Relaxed crystal structures

Ca7V3N9 (P21/m), relaxed in r2SCAN:
{"group": "P2_1/m", "cell": {"a": 6.035, "b": 9.939, "c": 8.953, "beta": 91.46}, "sites": [["Ca", "2e", 0.0897, 0.25, 0.2059], ["Ca", "4f", 0.0693, 0.5836, 0.1698], ["Ca", "4f", 0.2476, 0.0807, 0.5116], ["Ca", "4f", 0.4221, 0.5678, 0.8378], ["V", "2e", 0.3271, 0.25, 0.9358], ["V", "2e", 0.546, 0.25, 0.72], ["V", "2e", 0.7192, 0.25, 0.4297], ["N", "2e", 0.2237, 0.25, 0.7307], ["N", "2e", 0.4595, 0.25, 0.3367], ["N", "2e", 0.6463, 0.25, 0.9307], ["N", "4f", 0.1249, 0.6076, 0.6529], ["N", "4f", 0.2321, 0.0955, 0.0214], ["N", "4f", 0.3649, 0.6048, 0.3752]]}

Ca7V3N9 (P21), relaxed in r2SCAN:
{"group": "P2_1", "cell": {"a": 6.049, "b": 9.956, "c": 9.011, "beta": 91.28}, "sites": [["Ca", "2a", 0.1041, 0.25, 0.2067], ["Ca", "2a", 0.0649, 0.5791, 0.1676], ["Ca", "2a", 0.075, 0.9141, 0.1735], ["Ca", "2a", 0.2441, 0.0772, 0.5145], ["Ca", "2a", 0.2568, 0.418, 0.5113], ["Ca", "2a", 0.4042, 0.5808, 0.8481], ["Ca", "2a", 0.4265, 0.9347, 0.843], ["V", "2a", 0.3268, 0.252, 0.9311], ["V", "2a", 0.5492, 0.2363, 0.7177], ["V", "2a", 0.727, 0.262, 0.4215], ["N", "2a", 0.2273, 0.2509, 0.7272], ["N", "2a", 0.4646, 0.2485, 0.3325], ["N", "2a", 0.6455, 0.2508, 0.9271], ["N", "2a", 0.1141, 0.6116, 0.6437], ["N", "2a", 0.1248, 0.8969, 0.6696], ["N", "2a", 0.2372, 0.0987, 0.0222], ["N", "2a", 0.2283, 0.4061, 0.0143], ["N", "2a", 0.6633, 0.3703, 0.6054], ["N", "2a", 0.6137, 0.0776, 0.6517]]}

Ca7V3N9 (P-1), relaxed in r2SCAN:
{"group": "P-1", "cell": {"a": 6.052, "b": 9.965, "c": 9.092, "alpha": 92.06, "beta": 91.21, "gamma": 89.1}, "sites": [["Ca", "2i", 0.1117, 0.251, 0.2054], ["Ca", "2i", 0.068, 0.5852, 0.1782], ["Ca", "2i", 0.0788, 0.9203, 0.1599], ["Ca", "2i", 0.2403, 0.0708, 0.5173], ["Ca", "2i", 0.257, 0.414, 0.5107], ["Ca", "2i", 0.4057, 0.5733, 0.8618], ["Ca", "2i", 0.4212, 0.9271, 0.8327], ["V", "2i", 0.3273, 0.2499, 0.9273], ["V", "2i", 0.5497, 0.2332, 0.7144], ["V", "2i", 0.7314, 0.2785, 0.4138], ["N", "2i", 0.2293, 0.2516, 0.7246], ["N", "2i", 0.4692, 0.2716, 0.3232], ["N", "2i", 0.6452, 0.2593, 0.9206], ["N", "2i", 0.1173, 0.5912, 0.6725], ["N", "2i", 0.1132, 0.8775, 0.6424], ["N", "2i", 0.2358, 0.0973, 0.0123], ["N", "2i", 0.2306, 0.4031, 0.0191], ["N", "2i", 0.6659, 0.366, 0.6005], ["N", "2i", 0.6078, 0.0672, 0.663]]}
